Relaxed structures: NiIn with Zn on 2 of 12 Ni sites and Sb on 1 of 12 In sites

The cell and atoms relaxed within their starting symmetry. The learned potential PET-MAD chose the sites of any additives.

The crystal (In11Ni10SbZn2), relaxed in r2SCAN:
24
Lattice="6.8018 0.0435 -0.0937 -1.2094 6.7233 0.0776 -2.9209 -3.3018 9.1965" pbc="T T T"
Ni 4.83 1.748 -0.028
Ni 0.771 5.046 0.034
In 2.789 3.407 0.093
In 3.27 0.03 1.425
Sb -0.616 3.485 1.526
Ni 0.873 -0.775 2.227
Zn 5.768 0.864 2.238
Ni 3.873 2.506 2.29
Ni 1.74 4.216 2.303
In 1.487 1.691 3.123
In 4.133 4.997 3.125
In 0.759 5.101 4.527
Ni -0.069 0.039 4.584
Ni 2.732 3.415 4.592
In -2.081 1.714 4.76
In -1.572 -1.652 6.111
In 1.286 1.86 6.094
Ni 2.827 -2.367 6.798
Zn 0.906 -0.769 6.872
Ni 3.7 2.614 6.862
Ni -1.014 0.83 6.952
In 3.393 0.111 7.582
In -0.698 3.333 7.729
In 2.693 3.483 9.052
